Relaxed structures from a DFT study of the gas-phase ligand exchange SiH2Cl2 + Al(C2H5)3 → SiHCl2CH2CH3 + AlH(C2H5)2

They can include metastable forms and fragments. Learned potentials proposed many of the starting structures.

The products' complex (1 Al, 6 C, 2 Cl, 17 H and 1 Si atoms, singlet), relaxed in ωB97X-D3(BJ):
27
pbc="F F F"
Cl 3.528 -1.957 0.183
Si 1.53 -1.501 0.172
H -1.155 -0.817 0.633
H 0.962 -1.991 1.433
Cl 1.491 0.599 0.243
Al -0.98 0.771 0.821
C 0.778 -2.069 -1.417
H 0.758 -3.172 -1.374
H -0.271 -1.735 -1.423
C 1.527 -1.584 -2.663
H 1.561 -0.484 -2.707
H 1.029 -1.936 -3.58
H 2.564 -1.95 -2.679
C -0.807 1.426 2.661
H -1.825 1.618 3.052
H -0.313 2.416 2.659
C -0.065 0.466 3.604
H -0.55 -0.524 3.634
H 0.975 0.3 3.276
H -0.017 0.836 4.642
C -1.559 1.896 -0.679
H -2.617 2.174 -0.509
H -1.008 2.854 -0.659
C -1.416 1.23 -2.056
H -1.986 0.287 -2.109
H -1.77 1.87 -2.883
H -0.364 0.978 -2.275
